Relaxed structures: Al0.5625Ga0.4375N/In0.125Al0.875N on In0.125Al0.875N(0001)

Each layer is strained to the substrate's lattice, and an alloy is one quasirandom cell.

Bulk Al0.5625Ga0.4375N, strained in its (0001) plane (9 Al, 7 Ga and 16 N atoms), relaxed in r2SCAN+rVV10:
32
Lattice="6.314 0 0 -3.157 5.4681 0 0 0 10.1085" pbc="T T T"
N 1.582 0.947 0.631
N 4.733 0.949 0.693
N -0.003 3.61 0.665
N 3.16 3.607 0.656
Al 0.009 1.819 1.257
Al 3.149 1.821 1.26
Ga -1.58 4.562 1.275
Ga 1.581 4.553 1.275
N 0.038 1.842 3.162
N 3.118 1.846 3.158
N 1.581 4.515 3.226
N -1.581 4.557 3.237
Al 1.581 0.915 3.777
Ga 4.733 0.919 3.778
Al -0.002 3.64 3.786
Al 3.159 3.638 3.796
N 1.615 0.894 5.668
N 4.701 0.897 5.729
N 3.16 3.64 5.701
N -0.002 3.68 5.681
Ga 0.009 1.822 6.297
Al 3.149 1.823 6.292
Al -1.578 4.561 6.276
Al 1.579 4.551 6.275
N 0.035 1.801 8.244
N 3.118 1.801 8.186
N -1.579 4.602 8.18
N 1.578 4.558 8.168
Al 1.584 0.909 8.832
Ga 4.728 0.912 8.832
Ga 3.159 3.645 8.812
Ga -0.004 3.652 8.823

A superlattice of the two layers (34 Al, 10 Ga, 4 In and 48 N atoms), relaxed in r2SCAN:
96
Lattice="6.314 0 0 -3.157 5.4681 0 0 0 30.3729" pbc="T T T"
N 1.59 0.928 0.645
N 3.158 3.6 0.578
N 4.723 0.93 0.654
N -0.003 3.602 0.852
Al 3.153 1.819 1.248
Al 0.002 1.784 1.279
Ga -1.608 4.554 1.314
Ga 1.607 4.55 1.308
N 0.036 1.812 3.181
N 3.121 1.843 3.153
N -1.594 4.548 3.266
N 1.597 4.509 3.251
Al 1.584 0.907 3.788
Ga 4.73 0.911 3.795
Al -0.001 3.625 3.773
Al 3.16 3.626 3.823
N 1.621 0.89 5.674
N 4.7 0.891 5.739
N 3.161 3.63 5.718
N 0 3.672 5.674
Ga 0.011 1.817 6.294
Al 3.15 1.815 6.302
Al 1.577 4.544 6.275
Al -1.573 4.555 6.273
N 0.037 1.798 8.239
N 3.12 1.796 8.191
N -1.575 4.6 8.175
N 1.576 4.555 8.165
Al 1.583 0.906 8.826
Ga 4.732 0.909 8.827
Ga -0.003 3.647 8.817
Ga 3.161 3.644 8.796
N 1.579 0.949 10.731
N 3.161 3.61 10.742
N 4.738 0.952 10.795
N -0.002 3.609 10.767
Al 3.15 1.827 11.341
Al 0.01 1.822 11.366
Ga -1.582 4.562 11.364
Ga 1.585 4.552 11.363
N 3.118 1.86 13.227
N 0.039 1.852 13.281
N 1.587 4.518 13.309
N -1.585 4.559 13.322
Al 1.603 0.916 13.853
Ga 4.712 0.921 13.851
Al 3.159 3.639 13.887
Al 0 3.669 13.878
N 1.716 0.859 15.725
N 4.603 0.86 15.782
N 3.159 3.64 15.802
N 0.001 3.796 15.768
In 0.011 1.816 16.43
Al 3.152 1.824 16.424
Al -1.586 4.584 16.371
Al 1.589 4.577 16.382
N 1.703 4.646 18.275
N -1.707 4.652 18.268
N 3.153 1.828 18.369
N 0 1.695 18.534
Al 3.157 3.671 18.938
Al 1.586 0.903 19.013
Al 4.725 0.903 19.007
In -0.004 3.705 19.023
N 1.589 0.894 20.923
N 4.723 0.895 20.919
N 3.157 3.651 20.866
N -0.001 3.646 21.137
Al -0.001 1.794 21.536
Al 3.157 1.829 21.485
Al -1.603 4.557 21.549
Al 1.602 4.557 21.546
N -0.001 1.809 23.444
N 3.156 1.839 23.373
N -1.605 4.557 23.425
N 1.603 4.558 23.423
Al 1.602 0.908 23.976
Al 4.71 0.907 23.977
Al 3.156 3.638 24.017
Al -0.001 3.667 23.964
N 1.714 0.853 25.841
N 4.597 0.852 25.841
N 3.155 3.635 25.92
N -0.001 3.794 25.863
In -0.002 1.811 26.516
Al 3.156 1.813 26.522
Al -1.586 4.578 26.48
Al 1.583 4.578 26.482
N -1.705 4.644 28.375
N 1.701 4.644 28.378
N 3.156 1.819 28.461
N -0.002 1.685 28.62
Al 3.156 3.659 29.028
Al 1.587 0.9 29.106
Al 4.724 0.901 29.11
In -0.003 3.692 29.121

A superlattice of the two layers (36 Al, 9 Ga, 3 In and 48 N atoms), relaxed in r2SCAN:
96
Lattice="6.314 0 0 -3.157 5.4681 0 0 0 30.3729" pbc="T T T"
N 3.122 1.844 0.629
N 0.036 1.816 0.654
N 1.6 4.512 0.669
N -1.597 4.552 0.682
Al 0 3.637 1.223
Al 1.584 0.903 1.25
Ga 4.731 0.907 1.258
Al 3.16 3.634 1.274
N 1.62 0.887 3.141
N 0 3.677 3.134
N 4.7 0.889 3.207
N 3.161 3.634 3.178
Al 1.577 4.543 3.748
Al -1.574 4.554 3.745
Ga 0.011 1.819 3.761
Al 3.15 1.817 3.768
N 1.577 4.552 5.643
N 0.037 1.798 5.715
N 3.119 1.797 5.665
N -1.577 4.597 5.653
Al 1.584 0.905 6.305
Ga 4.73 0.907 6.306
Ga -0.004 3.646 6.299
Ga 3.16 3.642 6.286
N 1.579 0.945 8.217
N 3.16 3.606 8.244
N 4.734 0.947 8.281
N -0.003 3.607 8.254
Al 0.008 1.818 8.848
Al 3.148 1.819 8.843
Ga -1.58 4.56 8.866
Ga 1.579 4.551 8.864
N 3.116 1.845 10.739
N 0.037 1.844 10.759
N 1.578 4.514 10.82
N -1.58 4.556 10.835
Al 1.585 0.918 11.368
Ga 4.726 0.921 11.365
Al -0.002 3.642 11.393
Al 3.157 3.633 11.383
N 1.623 0.903 13.262
N 4.693 0.903 13.316
N 3.158 3.633 13.284
N 0 3.683 13.305
Ga 0.007 1.805 13.886
Al 3.152 1.828 13.91
Al -1.598 4.571 13.863
Al 1.599 4.564 13.872
N -1.705 4.635 15.748
N 0.002 1.681 15.824
N 3.154 1.825 15.838
N 1.703 4.63 15.755
Al 1.573 0.903 16.434
Al 4.741 0.903 16.428
Al 3.157 3.662 16.413
In -0.003 3.66 16.455
N 3.158 3.654 18.333
N 1.576 0.908 18.358
N 4.739 0.909 18.355
N 0 3.647 18.58
Al 3.158 1.831 18.929
Al 0 1.804 19.006
Al -1.601 4.566 18.994
Al 1.602 4.566 18.992
N 3.157 1.837 20.829
N 0 1.814 20.915
N -1.601 4.564 20.88
N 1.601 4.564 20.879
Al 1.604 0.911 21.447
Al 4.71 0.911 21.447
Al 0 3.673 21.433
Al 3.157 3.641 21.474
N 1.714 0.856 23.319
N 4.599 0.855 23.319
N 0 3.796 23.338
N 3.156 3.637 23.388
In 0 1.814 24.006
Al 3.157 1.817 24.006
Al -1.586 4.579 23.958
Al 1.585 4.579 23.96
N -1.705 4.643 25.859
N 1.704 4.643 25.862
N 3.157 1.823 25.959
N -0.001 1.689 26.119
Al 3.157 3.665 26.535
Al 1.588 0.896 26.602
Al 4.725 0.897 26.606
In -0.002 3.698 26.618
N 1.592 0.886 28.518
N 4.722 0.888 28.526
N 3.158 3.645 28.476
N -0.002 3.643 28.735
Al 0.003 1.789 29.129
Al 3.154 1.821 29.099
Al -1.599 4.554 29.162
Al 1.599 4.55 29.158
